Relaxed structures: Immm V3B4(112) on P63mc CdSe(10-10)

1 cell of V3B4(112) on 1 of CdSe(10-10), with [1-10] along [1-210]; the film is strained by +2.4% and +1.8% in the plane and −0.5% along its normal. The learned potential PET-MAD placed the film on the substrate, for up to three pairs of terminations. DFT then relaxed up to 6 Å on each side of the interface, with the rest of the substrate held and the rest of the film rigid, and the same atoms of each slab alone.

The interface (24 B, 12 Cd, 12 Se and 18 V atoms), relaxed in r2SCAN+rVV10:
66
Lattice="4.3285 0 0 0 7.0487 0 0 0 46.08" pbc="T T F"
Se 2.163 4.154 6.635
Cd 2.167 6.536 7.472
Cd 0 3.524 7.984
Se 0.001 0.805 8.103
Se 4.328 4.354 10.538
Cd 0.001 7.003 10.623
Se 2.164 0.87 11.815
Cd 2.164 3.523 11.815
Se 2.164 4.394 14.314
Cd 2.164 7.047 14.314
Se 0 0.87 15.564
Cd 0 3.523 15.564
Se 0 4.394 18.063
Cd 0 7.047 18.063
Se 2.164 0.87 19.312
Cd 2.164 3.523 19.312
Se 2.164 4.394 21.811
Cd 2.164 7.047 21.811
Cd 0.005 3.472 22.996
Se 0.002 0.827 23.118
Se 4.149 4.314 25.47
Cd 4.208 6.922 25.61
Se 2.062 0.827 26.905
Cd 1.955 3.97 27.014
B 3.258 6.986 28.604
B 4.218 2.943 28.866
V 1.06 6.459 28.883
B 4.252 1.279 29.217
V 2.089 2.084 29.164
B 1.005 4.17 29.362
V 3.209 4.849 29.355
B 0.955 0.725 30.61
V 3.123 0.07 30.831
B 2.038 3.632 30.776
V 4.218 2.788 31.09
B 2.029 1.957 31.328
V 0.963 5.502 31.279
B 3.115 4.848 31.508
B 3.086 1.385 32.621
V 0.915 0.733 32.821
B 4.169 4.295 32.804
V 1.998 3.452 33.064
B 4.159 2.622 33.32
V 3.077 6.184 33.303
B 0.908 5.528 33.51
B 0.893 2.051 34.609
V 3.052 1.395 34.817
B 1.969 4.958 34.799
V 4.123 4.122 35.047
B 1.95 3.289 35.318
V 0.868 6.85 35.29
B 3.028 6.193 35.494
B 3.002 2.73 36.612
V 0.832 2.06 36.837
B 4.075 5.624 36.785
V 1.902 4.796 37.024
V 2.982 0.473 37.271
B 4.071 3.958 37.333
B 0.825 6.843 37.503
B 0.775 3.437 38.747
V 2.925 2.729 38.775
V 3.985 5.493 38.935
B 1.85 6.304 38.983
V 0.739 1.127 39.189
B 1.908 4.627 39.274
B 2.948 0.546 39.449

The strained slab of Immm V3B4(112) alone (24 B and 18 V atoms), relaxed in r2SCAN+rVV10:
42
Lattice="4.3285 0 0 0 7.0487 0 0 0 24" pbc="T T F"
B 3.139 6.997 6.609
B 4.19 2.93 6.782
V 1.018 6.426 6.871
B 4.236 1.253 7.029
V 2.076 2.04 7.101
B 0.992 4.133 7.256
V 3.16 4.829 7.266
B 0.929 0.717 8.548
B 2.022 3.6 8.69
V 3.107 0.043 8.782
V 4.192 2.759 9.025
V 0.936 5.486 9.217
B 2.011 1.935 9.259
B 3.089 4.826 9.438
B 3.06 1.37 10.564
B 4.141 4.275 10.737
V 0.897 0.715 10.768
V 1.979 3.432 10.998
V 3.049 6.166 11.244
B 4.132 2.603 11.261
B 0.88 5.509 11.45
B 0.865 2.032 12.549
B 1.942 4.939 12.74
V 3.025 1.376 12.757
V 4.096 4.103 12.987
V 0.84 6.831 13.23
B 1.922 3.27 13.259
B 3.001 6.174 13.434
B 2.975 2.711 14.552
B 4.047 5.605 14.726
V 0.805 2.041 14.777
V 1.874 4.777 14.964
V 2.954 0.454 15.211
B 4.043 3.939 15.274
B 0.797 6.824 15.443
V 2.897 2.71 16.715
B 0.748 3.418 16.688
V 3.958 5.474 16.875
B 1.822 6.285 16.924
V 0.712 1.108 17.129
B 1.88 4.608 17.215
B 2.92 0.527 17.389
